Relaxed structures from a DFT study of these cases:
- an O vacancy near the interface of amorphous HfO2 on amorphous InGaZn4O7
- an O vacancy with added H near the interface of amorphous HfO2 on amorphous InGaZn4O7

They can include metastable forms and reference structures, such as a clean host or a free molecule. Learned potentials proposed many of the starting structures, and made any amorphous part.

A periodic cell (Ga11HHf40In11O156Zn44, charge +1), relaxed in r2SCAN:
263
Lattice="11 0 0 0 11 0 0 0 26.5684" pbc="T T T"
O 4.392 8.609 0.133
O 10.948 7.11 0.551
O 2.957 6.465 0.654
In 1.476 2.506 0.858
O 6.775 8.965 0.911
O 9.717 9.49 0.874
Zn 7.338 7.104 1.111
Zn 0.154 10.78 1.056
O 6.175 5.543 1.315
Zn 5.893 1.791 1.438
Zn 2.861 8.36 1.436
O 1.292 4.472 1.48
O 1.868 9.961 1.461
O 5.168 10.974 1.527
In 7.989 10.511 1.579
O 10.857 1.565 2.025
Zn 4.422 5.999 1.966
Zn 3.325 0.047 2.164
Zn 10.168 7.919 2.18
O 7.793 1.44 2.305
O 2.624 1.846 2.487
Zn 5.542 9.14 2.499
O 5.387 3.242 2.586
O 8.898 4.116 2.67
Zn 6.922 4.356 2.693
Ga 9.296 2.352 2.77
O 8.423 7.247 2.782
O 4.244 7.798 2.862
Zn 1.468 5.171 3.226
O 3.448 5.421 3.619
O 7.051 9.952 3.578
Zn 0.979 1.83 3.722
In 3.729 3.207 3.749
O 0.11 6.503 3.656
O 10.256 9.166 3.915
O 3.991 10.561 4.017
In 9.045 5.695 4.114
Zn 5.788 0.224 4.384
O 1.713 3.52 4.443
Zn 8.203 8.665 4.43
O 9.951 1.863 4.512
O 7.091 4.865 4.622
Ga 3.638 7.061 4.575
O 2.192 8.34 4.579
Zn 10.127 10.928 4.726
Ga 0.402 7.949 4.773
O 5.024 2.046 5.04
O 1.272 0.286 5.094
Ga 2.737 10.019 5.178
Zn 6.364 3.347 5.466
O 8.265 7.188 5.667
O 5.044 7.374 5.716
Zn 1.038 4.678 5.917
O 10.04 4.944 5.859
Zn 9.556 3.049 6.098
Zn 6.523 6.13 6.083
O 8.901 10.393 6.13
O 2.351 6.075 6.306
O 6.006 10.828 6.388
Ga 1.189 1.332 6.644
O 0.083 7.933 6.58
O 7.765 2.404 6.743
Zn 4.678 1.285 6.777
Zn 5.365 8.972 6.751
O 0.453 2.97 6.918
O 5.359 4.5 6.88
O 3.285 9.482 6.899
Ga 7.681 0.485 6.955
In 9.463 6.564 7.308
O 2.856 1.125 7.419
Zn 10.183 9.544 7.385
Zn 3.712 5.29 7.463
Zn 1.976 7.641 7.569
O 0.14 0.251 7.72
O 7.642 5.512 7.981
In 6.605 3.633 8.398
O 6.356 8.336 8.358
O 5.247 2.004 8.512
Ga 2.659 10.441 8.477
Zn 0.665 3.884 8.687
O 10.715 5.576 8.701
O 7.693 0.245 8.772
O 9.417 8.376 8.792
O 2.62 4.135 8.885
O 3.521 6.892 8.857
O 1.48 9.051 8.893
Zn 3.33 2.342 9.193
Ga 0.238 0.907 9.439
Zn 4.64 8.367 9.457
Zn 5.786 0.536 9.642
In 6.719 6.463 9.588
O 4.214 10.261 9.6
O 2.037 0.76 9.848
O 10.674 2.592 9.762
In 7.721 9.331 9.836
O 5.364 4.881 10.053
O 7.374 3.08 10.386
In 3.311 5.499 10.438
Ga 10.242 5.918 10.408
In 10.954 8.944 10.365
O 10.085 10.91 10.423
Zn 8.319 1.351 10.454
O 8.414 6.125 10.866
O 6.064 8.006 10.87
O 4.066 2.092 11.038
O 0.498 7.069 11.139
O 6.958 0.009 11.157
Zn 5.579 3.329 11.34
O 8.965 8.864 11.536
In 3.334 10.982 11.516
Zn 8.375 4.256 11.6
Zn 10.845 2.642 11.689
O 10.382 4.539 11.676
O 1.592 9.765 11.913
O 2.263 4.602 12.054
O 3.745 6.865 12.123
Zn 2.115 7.95 12.194
Zn 9.372 10.656 12.286
O 9.149 1.669 12.391
Zn 2.713 2.675 12.364
Zn 8.331 7.357 12.556
Ga 5.196 7.958 12.592
O 4.726 9.754 12.595
O 1.01 1.808 12.946
Zn 0.471 5.617 12.897
Zn 6.356 10.866 13.004
O 5.13 3.9 13.184
O 6.575 7.006 13.427
O 3.653 0.939 13.455
O 8.066 4.122 13.506
Zn 3.427 5.139 13.589
H 6.343 1.422 13.696
Zn 1.075 10.825 13.661
O 1.419 7.099 13.791
O 9.656 6.606 13.853
O 10.222 9.969 13.882
Ga 8.988 2.619 14.004
Zn 6.412 5.069 13.984
O 7.184 9.602 14.269
O 2.883 3.214 14.389
Zn 10.778 8.133 14.37
O 10.538 3.897 14.546
Zn 4.072 10.249 14.585
Hf 4.683 2.266 14.669
O 4.544 8.194 14.712
O 2.194 9.658 14.853
Hf 1.076 2.622 14.991
O 9.464 1.464 15.307
Hf 9.219 5.304 15.388
O 3.112 5.729 15.429
Hf 8.767 10.314 15.377
O 1.1 0.794 15.55
Hf 2.606 7.692 15.452
Hf 6.516 7.854 15.535
O 7.255 5.872 15.613
O 4.758 0.7 15.98
O 5.054 3.751 16.043
O 8.509 8.304 16.078
O 8.192 3.701 16.197
O 0.676 7.894 16.185
O 7.504 0.497 16.459
O 10.288 9.964 16.615
O 1.732 3.346 16.773
Hf 1.349 10.261 16.884
O 5.392 6.606 17.002
O 5.902 9.133 16.997
Hf 3.34 4.628 17.137
O 9.841 6.003 17.13
O 2.933 8.808 17.19
Hf 8.695 2.03 17.303
Hf 6.582 4.706 17.391
Hf 10.137 8.02 17.503
Hf 5.845 0.104 17.638
O 1.956 0.723 18.064
O 10.204 3.493 18.118
Hf 4.493 7.939 18.198
O 10.19 1.005 18.281
O 2.961 6.256 18.282
O 7.236 2.942 18.371
Hf 0.889 2.311 18.523
O 4.866 4.299 18.495
O 7.679 5.822 18.715
O 0.357 9.393 18.662
O 7.562 0.411 18.912
O 8.742 8.695 18.895
O 4.764 9.9 18.959
O 5.089 1.508 19.186
O 2.314 3.823 19.166
Hf 9.543 5.107 19.208
O 0.262 6.848 19.295
Hf 9.377 10.613 19.58
O 5.638 7.432 19.835
Hf 4.179 3.241 20.087
Hf 1.826 5.684 20.08
Hf 7.662 7.721 20.302
Hf 7.209 2.022 20.351
O 8.635 3.67 20.435
Hf 1.083 8.791 20.403
O 0.643 2.008 20.52
Hf 4.358 10.987 20.546
O 2.755 7.571 20.603
O 2.399 10.329 20.564
O 10.949 4.679 20.736
O 8.994 1.146 20.838
O 8.973 6.424 20.933
O 5.877 3.436 21.111
O 10.881 10.361 21.062
O 3.338 1.683 21.184
O 3.539 4.982 21.183
O 8.35 9.536 21.265
O 6.177 0.514 21.396
Hf 10.031 2.754 21.578
Hf 4.686 7.398 21.678
Hf 1.589 0.729 21.86
O 4.7 9.463 21.888
O 10.949 7.994 22.063
O 6.706 8.007 22.163
O 1.395 5.947 22.308
Hf 10.2 5.909 22.483
O 5.734 5.897 22.629
O 7.812 2.525 22.663
Hf 6.577 10.057 22.728
O 10.835 1.159 22.949
O 1.71 3.238 22.95
Hf 9.887 9.876 22.861
Hf 6.53 4.083 22.982
O 1.634 9.723 23.008
Hf 2.929 4.67 23.138
O 10.286 3.954 23.209
O 8.262 5.496 23.436
O 3.56 7.296 23.362
Hf 1.528 7.709 23.474
O 4.61 3.491 23.634
O 8.278 10.894 23.552
O 2.366 0.991 23.795
O 8.833 8.274 23.781
Hf 7.103 7.087 24.099
O 5.719 0.591 24.214
Hf 0.528 2.466 24.505
O 10.942 6.72 24.474
O 6.043 8.893 24.505
Hf 7.745 1.512 24.656
O 10.778 9.677 24.743
O 2.441 5.682 24.849
Hf 4.06 1.89 24.859
Zn 9.132 4.148 24.91
O 7.182 3.585 24.973
Hf 1.844 10.429 25.02
O 9.535 2.095 25.104
O 5.595 6.108 25.246
O 2.139 8.408 25.294
Hf 3.907 7.155 25.471
O 2.393 2.918 25.591
O 10.975 4.107 25.744
Hf 9.844 8.1 25.65
O 3.665 0.031 25.774
O 8.181 7.004 25.91
O 0.812 0.883 26.054
Hf 5.555 10.18 26.069
O 7.281 0.381 26.308
Zn 5.91 4.4 26.271
O 5.12 2.597 26.378
Hf 1.091 5.636 26.413

A periodic cell (Ga11HHf40In11O156Zn44, charge +3), relaxed in r2SCAN:
263
Lattice="11 0 0 0 11 0 0 0 26.5684" pbc="T T T"
O 4.435 8.619 0.064
O 2.984 6.471 0.613
O 10.968 7.136 0.569
In 1.489 2.573 0.834
O 6.791 8.998 0.912
O 9.727 9.515 0.909
Zn 0.133 10.838 1.034
Zn 7.328 7.134 1.112
O 6.174 5.568 1.309
Zn 2.875 8.396 1.327
O 1.9 10.018 1.256
O 5.191 0.008 1.505
Zn 5.884 1.836 1.46
O 1.317 4.525 1.479
In 7.992 10.549 1.582
Zn 4.401 5.981 1.937
O 10.846 1.614 2.006
Zn 3.328 0.09 2.079
Zn 10.157 7.929 2.195
O 7.774 1.478 2.294
O 2.613 1.874 2.466
Zn 5.544 9.203 2.476
O 5.356 3.285 2.609
O 8.869 4.15 2.684
Zn 6.9 4.389 2.701
Ga 9.28 2.388 2.754
O 8.404 7.267 2.799
O 4.253 7.837 2.774
Zn 1.449 5.197 3.244
O 3.427 5.473 3.633
O 7.04 9.986 3.597
Zn 0.961 1.851 3.691
O 0.074 6.497 3.688
In 3.693 3.232 3.758
O 10.247 9.165 3.942
O 3.969 10.557 3.947
In 9.011 5.71 4.136
Zn 5.747 0.238 4.393
Zn 8.165 8.648 4.401
O 9.917 1.879 4.498
O 1.682 3.528 4.461
Ga 3.698 7.161 4.456
O 7.045 4.895 4.641
O 2.184 8.33 4.579
Zn 10.09 10.945 4.677
Ga 0.391 7.938 4.796
O 1.257 0.31 5.059
O 4.982 2.055 5.053
Ga 2.716 10.04 5.123
Zn 6.305 3.375 5.458
O 8.216 7.208 5.697
O 5.005 7.406 5.716
Zn 0.942 4.632 5.948
O 9.958 4.932 5.893
Zn 9.482 3.037 6.081
Zn 6.476 6.155 6.096
O 8.9 10.483 6.141
O 5.969 10.858 6.418
O 2.189 5.983 6.479
Ga 1.164 1.339 6.61
O 0.035 7.923 6.597
Zn 4.644 1.325 6.803
O 7.692 2.442 6.771
Zn 5.319 9 6.768
O 3.285 9.558 6.842
Ga 7.643 0.529 6.944
O 5.31 4.503 6.908
O 0.353 2.923 6.959
In 9.399 6.544 7.337
Zn 10.13 9.543 7.319
O 2.822 1.183 7.419
Zn 3.664 5.276 7.46
Zn 1.856 7.539 7.634
O 0.274 0.14 7.731
O 7.558 5.55 8.067
In 6.563 3.661 8.422
O 6.308 8.344 8.415
Ga 2.581 10.445 8.376
O 5.166 2.046 8.591
Zn 0.557 3.842 8.726
O 7.674 0.283 8.765
O 10.633 5.548 8.751
O 9.375 8.386 8.754
O 3.495 6.855 8.87
O 1.546 8.989 8.934
O 2.51 4.072 9.033
Zn 3.27 2.309 9.231
Ga 0.201 0.883 9.419
Zn 4.562 8.355 9.452
O 4.16 10.257 9.534
Zn 5.74 0.52 9.603
In 6.65 6.489 9.702
O 2.006 0.781 9.843
O 10.525 2.517 9.792
In 7.702 9.351 9.785
O 5.276 4.897 10.117
In 10.916 8.883 10.267
Zn 8.318 1.357 10.399
O 10.089 10.829 10.389
O 7.296 3.071 10.458
In 3.207 5.521 10.454
Ga 10.232 5.877 10.482
O 8.383 6.094 10.925
O 5.91 8.074 10.957
O 6.889 0.007 11.106
O 0.49 7.068 11.104
O 4.077 1.902 11.281
Zn 5.471 3.372 11.334
In 3.232 10.851 11.378
O 8.883 8.847 11.511
Zn 8.394 4.217 11.615
Zn 10.752 2.557 11.75
O 10.405 4.482 11.704
O 1.541 9.735 11.937
O 2.285 4.585 12.163
O 3.668 6.872 12.166
Zn 1.97 7.888 12.23
O 9.088 1.542 12.348
Zn 2.627 2.694 12.283
Zn 9.441 10.575 12.264
Zn 8.322 7.351 12.574
Ga 5.08 7.981 12.695
H 6.578 1.854 12.757
O 4.571 9.942 12.779
O 1.035 1.702 12.899
Zn 6.486 10.484 12.857
Zn 0.481 5.389 13.114
O 5.155 3.976 13.237
O 6.559 7.023 13.428
O 8.172 4.038 13.54
Zn 3.536 5.251 13.541
O 6.619 1.584 13.69
Zn 1.031 10.701 13.703
O 1.368 7.035 13.839
Zn 6.54 5.113 13.935
O 9.573 6.551 13.877
O 10.194 9.874 13.908
Ga 8.508 2.284 13.981
O 3.075 2.564 14.267
O 7.196 9.543 14.308
Zn 10.709 8.024 14.419
O 10.921 4.097 14.593
O 4.545 8.094 14.666
Hf 4.928 2.409 14.812
O 2.262 9.623 14.851
Zn 4.18 10.089 14.854
Hf 1.154 2.519 14.968
O 9.49 1.472 15.257
Hf 9.302 5.142 15.354
O 3.114 5.623 15.392
Hf 8.799 10.267 15.435
O 1.013 0.696 15.543
Hf 2.571 7.605 15.476
O 7.302 5.829 15.619
Hf 6.576 7.791 15.551
O 4.81 0.667 15.86
O 5.114 3.782 16.121
O 8.506 8.289 16.121
O 8.173 3.628 16.175
O 0.682 7.896 16.203
O 7.515 0.528 16.419
O 1.899 3.232 16.7
O 10.275 9.924 16.698
O 5.873 9.157 16.927
Hf 1.353 10.206 16.911
O 5.44 6.616 17.008
O 9.823 5.957 17.072
O 2.984 8.81 17.145
Hf 3.361 4.645 17.208
Hf 8.736 2.017 17.34
Hf 6.668 4.765 17.447
Hf 10.156 7.939 17.558
Hf 5.89 0.118 17.651
O 2.002 0.672 18.046
O 10.272 3.475 18.067
O 2.958 6.314 18.23
Hf 4.532 7.964 18.192
O 10.254 0.986 18.281
O 7.32 3 18.411
Hf 0.948 2.278 18.497
O 4.922 4.359 18.515
O 7.749 5.887 18.741
O 0.452 9.293 18.693
O 7.615 0.458 18.872
O 8.779 8.703 18.906
O 4.826 9.914 18.956
O 5.109 1.527 19.126
O 2.357 3.861 19.094
Hf 9.626 5.102 19.198
O 0.195 6.699 19.18
Hf 9.414 10.614 19.607
O 5.667 7.442 19.824
Hf 4.228 3.269 20.095
Hf 1.817 5.685 20.094
Hf 7.707 7.704 20.305
Hf 7.282 2.075 20.388
Hf 4.426 0.027 20.546
O 0.722 2.013 20.485
O 8.715 3.697 20.457
Hf 1.179 8.885 20.478
O 2.772 7.566 20.601
O 2.467 10.393 20.612
O 0.025 4.658 20.725
O 9.059 1.185 20.822
O 9.026 6.424 20.948
O 5.921 3.479 21.096
O 10.921 10.407 21.066
O 3.421 1.722 21.199
O 3.513 4.936 21.191
O 8.393 9.56 21.26
O 6.24 0.543 21.368
Hf 10.132 2.784 21.571
Hf 4.731 7.426 21.68
Hf 1.654 0.801 21.912
O 4.767 9.491 21.864
O 0.01 7.999 22.049
O 6.759 8.018 22.152
O 1.416 5.936 22.315
Hf 10.204 5.943 22.529
O 7.803 2.542 22.647
O 5.759 5.919 22.597
Hf 6.654 10.067 22.697
O 10.861 1.173 22.949
O 1.678 3.144 22.864
Hf 9.967 9.898 22.888
Hf 6.541 4.11 22.999
O 1.609 9.737 23.027
Hf 2.884 4.594 23.132
O 10.309 3.982 23.214
O 3.609 7.386 23.361
O 8.283 5.51 23.459
Hf 1.573 7.705 23.484
O 8.335 10.911 23.54
O 4.614 3.504 23.616
O 2.413 0.976 23.833
O 8.91 8.27 23.764
Hf 7.151 7.121 24.103
O 5.755 0.627 24.204
Hf 0.523 2.469 24.522
O 10.97 6.738 24.492
O 6.13 8.937 24.477
Hf 7.765 1.521 24.638
O 2.451 5.712 24.794
O 10.79 9.735 24.8
Hf 4.098 1.904 24.868
Zn 9.148 4.159 24.925
O 7.198 3.59 24.973
O 9.554 2.118 25.108
Hf 1.878 10.433 25.091
O 5.644 6.114 25.217
O 2.142 8.399 25.312
Hf 3.95 7.146 25.436
O 2.411 2.981 25.532
Hf 9.874 8.134 25.673
O 3.714 0.061 25.79
O 10.998 4.127 25.753
O 8.2 7.059 25.921
Hf 5.603 10.203 26.043
O 0.839 0.942 26.058
O 7.326 0.391 26.288
Zn 5.94 4.418 26.272
O 5.124 2.633 26.396
Hf 1.111 5.677 26.393

A periodic cell (Ga11HHf40In11O156Zn44, net moment 1 μB), relaxed in r2SCAN:
263
Lattice="11 0 0 0 11 0 0 0 26.5684" pbc="T T T"
O 4.401 8.612 0.105
O 10.947 7.114 0.549
O 2.963 6.457 0.64
In 1.47 2.521 0.857
O 6.769 8.965 0.912
O 9.71 9.49 0.877
Zn 7.334 7.105 1.112
Zn 0.129 10.797 1.053
O 6.17 5.547 1.311
O 1.886 9.981 1.305
Zn 5.888 1.795 1.449
Zn 2.871 8.364 1.425
O 1.282 4.484 1.47
O 5.177 10.974 1.516
In 7.98 10.504 1.597
O 10.843 1.57 2.021
Zn 4.414 5.986 1.97
Zn 3.32 0.051 2.116
Zn 10.146 7.906 2.181
O 7.778 1.438 2.308
O 2.612 1.838 2.476
Zn 5.531 9.127 2.507
O 5.364 3.253 2.574
O 8.883 4.117 2.663
Zn 6.907 4.355 2.696
Ga 9.28 2.354 2.778
O 8.402 7.244 2.783
O 4.221 7.79 2.847
Zn 1.442 5.161 3.229
O 3.427 5.405 3.6
O 0.084 6.493 3.639
O 7.032 9.943 3.583
Zn 0.964 1.819 3.72
In 3.712 3.2 3.752
O 10.244 9.159 3.899
O 3.963 10.554 3.977
In 9.025 5.692 4.121
Zn 5.761 0.221 4.374
O 1.689 3.508 4.434
O 9.929 1.856 4.513
O 2.167 8.332 4.529
Zn 8.19 8.672 4.466
O 7.075 4.852 4.622
Ga 3.599 7.03 4.584
Zn 10.111 10.919 4.72
Ga 0.382 7.936 4.759
O 5.009 2.035 5.028
O 1.241 0.271 5.08
Ga 2.714 10.006 5.144
Zn 6.353 3.333 5.475
O 8.258 7.172 5.673
O 5.037 7.355 5.681
Zn 1.027 4.66 5.922
O 10.033 4.934 5.859
Zn 9.535 3.043 6.106
Zn 6.51 6.114 6.089
O 8.874 10.343 6.106
O 2.361 6.066 6.258
O 5.981 10.82 6.381
Ga 1.15 1.319 6.636
O 0.079 7.906 6.566
O 7.747 2.375 6.74
Zn 5.349 8.955 6.712
Zn 4.651 1.284 6.767
Ga 7.671 0.458 6.932
O 0.43 2.964 6.929
O 5.338 4.471 6.886
O 3.259 9.448 6.856
In 9.461 6.537 7.322
O 2.825 1.094 7.385
Zn 10.189 9.524 7.37
Zn 3.688 5.26 7.459
Zn 1.958 7.619 7.547
O 0.07 0.267 7.71
O 7.644 5.454 7.953
O 6.344 8.295 8.307
In 6.585 3.582 8.404
Ga 2.631 10.415 8.43
O 5.189 1.98 8.528
Zn 0.604 3.843 8.719
O 10.701 5.555 8.739
O 7.673 0.22 8.757
O 3.466 6.858 8.839
O 9.409 8.355 8.766
O 1.434 9.049 8.846
O 2.572 4.099 8.884
Zn 3.276 2.306 9.189
Ga 0.198 0.889 9.447
Zn 4.63 8.317 9.383
O 4.184 10.213 9.537
Zn 5.754 0.455 9.554
In 6.73 6.38 9.564
O 2.01 0.727 9.813
O 10.641 2.562 9.833
In 7.704 9.28 9.777
O 5.313 4.841 10.053
In 10.937 8.92 10.346
O 7.334 3.063 10.438
In 3.245 5.458 10.423
O 10.06 10.873 10.431
Zn 8.233 1.305 10.464
Ga 10.285 5.882 10.473
O 6.055 7.918 10.798
O 8.424 6.082 10.875
O 3.967 2.06 11.084
O 0.532 7.078 11.128
O 6.847 10.941 11.121
Zn 5.516 3.304 11.345
O 8.909 8.834 11.509
In 3.324 10.932 11.462
Zn 8.399 4.226 11.628
O 10.403 4.511 11.732
Zn 10.699 2.571 11.79
O 1.563 9.774 11.927
O 2.236 4.575 12.116
O 3.706 6.724 12.15
Zn 2.118 7.942 12.194
Zn 2.613 2.683 12.308
Zn 9.295 10.592 12.276
O 9.006 1.578 12.397
O 4.485 9.476 12.441
Zn 8.312 7.324 12.531
Ga 5.174 7.799 12.455
Zn 6.13 10.598 12.867
O 1 1.747 12.961
Zn 0.536 5.471 13.069
O 5.182 3.912 13.22
O 4.553 0.771 13.42
O 6.537 7.017 13.425
O 8.201 4.145 13.573
Zn 3.491 5.122 13.574
Zn 1.011 10.775 13.673
O 1.405 7.142 13.805
O 9.568 6.663 13.881
O 10.173 9.963 13.894
Ga 8.341 2.342 14.007
Zn 6.487 5.077 14.002
H 6.816 1.845 14.187
O 2.943 2.916 14.335
Zn 10.749 8.12 14.349
O 7.106 9.678 14.276
O 10.936 4.272 14.63
Zn 4.133 10.238 14.683
Hf 4.785 2.317 14.764
O 4.52 8.232 14.818
O 2.237 9.725 14.87
Hf 1.045 2.617 14.994
O 9.493 1.642 15.266
Hf 9.285 5.257 15.341
O 3.099 5.707 15.402
Hf 2.596 7.696 15.447
Hf 8.742 10.326 15.393
Hf 6.492 7.865 15.535
O 1.006 0.784 15.582
O 7.271 5.919 15.62
O 4.763 0.8 16.121
O 5.11 3.852 16.068
O 8.469 8.378 16.083
O 8.188 3.765 16.244
O 0.661 7.993 16.18
O 7.547 0.558 16.476
O 1.846 3.288 16.749
O 10.235 10.019 16.666
Hf 1.323 10.263 16.887
O 5.404 6.632 17.027
O 5.912 9.166 17.018
O 9.815 6.047 17.105
Hf 3.372 4.653 17.157
O 2.916 8.815 17.206
Hf 8.745 2.091 17.303
Hf 6.623 4.772 17.408
Hf 10.104 8.042 17.492
Hf 5.884 0.134 17.685
O 1.968 0.698 18.083
O 10.276 3.541 18.084
Hf 4.499 7.99 18.194
O 10.215 1.055 18.31
O 2.959 6.279 18.278
O 7.277 2.972 18.39
Hf 0.94 2.312 18.511
O 4.899 4.329 18.516
O 0.341 9.39 18.681
O 7.713 5.891 18.761
O 7.587 0.425 18.942
O 8.738 8.714 18.903
O 4.771 9.933 18.98
O 5.124 1.534 19.22
O 2.346 3.842 19.153
Hf 9.602 5.148 19.194
O 0.246 6.816 19.266
Hf 9.399 10.631 19.585
O 5.634 7.451 19.834
Hf 4.212 3.262 20.095
Hf 1.838 5.698 20.076
Hf 7.674 7.7 20.286
Hf 7.248 2.053 20.368
O 8.688 3.69 20.428
Hf 1.107 8.826 20.413
O 0.693 2.02 20.514
Hf 4.388 0.013 20.576
O 2.758 7.583 20.612
O 2.426 10.347 20.597
O 10.992 4.685 20.727
O 9.03 1.168 20.851
O 9.008 6.437 20.948
O 5.907 3.469 21.115
O 10.909 10.387 21.073
O 3.37 1.704 21.211
O 3.546 4.989 21.19
O 8.38 9.548 21.275
O 6.212 0.528 21.408
Hf 10.085 2.776 21.561
Hf 4.704 7.412 21.68
Hf 1.615 0.752 21.887
O 4.73 9.476 21.899
O 6.731 8.008 22.149
O 10.98 8.011 22.056
O 1.407 5.952 22.314
Hf 10.216 5.924 22.497
O 5.747 5.912 22.625
O 7.808 2.54 22.664
Hf 6.627 10.054 22.713
O 1.709 3.216 22.93
Hf 9.916 9.892 22.867
O 10.849 1.173 22.95
Hf 6.538 4.097 22.998
O 1.641 9.738 23.04
Hf 2.921 4.655 23.133
O 10.299 3.968 23.202
O 8.273 5.501 23.446
O 3.58 7.324 23.368
Hf 1.551 7.72 23.474
O 4.614 3.501 23.634
O 8.305 10.907 23.558
O 2.367 0.992 23.829
O 8.858 8.278 23.773
Hf 7.119 7.1 24.097
O 5.736 0.609 24.217
Hf 0.533 2.464 24.512
O 10.953 6.732 24.469
O 6.088 8.911 24.494
Hf 7.748 1.517 24.658
O 2.447 5.683 24.833
O 10.78 9.698 24.765
Hf 4.071 1.895 24.862
Zn 9.141 4.153 24.906
O 7.192 3.591 24.983
O 9.542 2.107 25.102
Hf 1.857 10.425 25.075
O 5.611 6.11 25.236
O 2.133 8.392 25.305
Hf 3.917 7.145 25.468
O 2.402 2.934 25.588
O 10.984 4.118 25.734
Hf 9.852 8.113 25.654
O 3.69 0.042 25.777
O 8.186 7.022 25.91
O 0.808 0.907 26.057
Hf 5.576 10.185 26.063
O 7.305 0.376 26.306
Zn 5.919 4.402 26.279
O 5.129 2.601 26.379
Hf 1.097 5.649 26.405
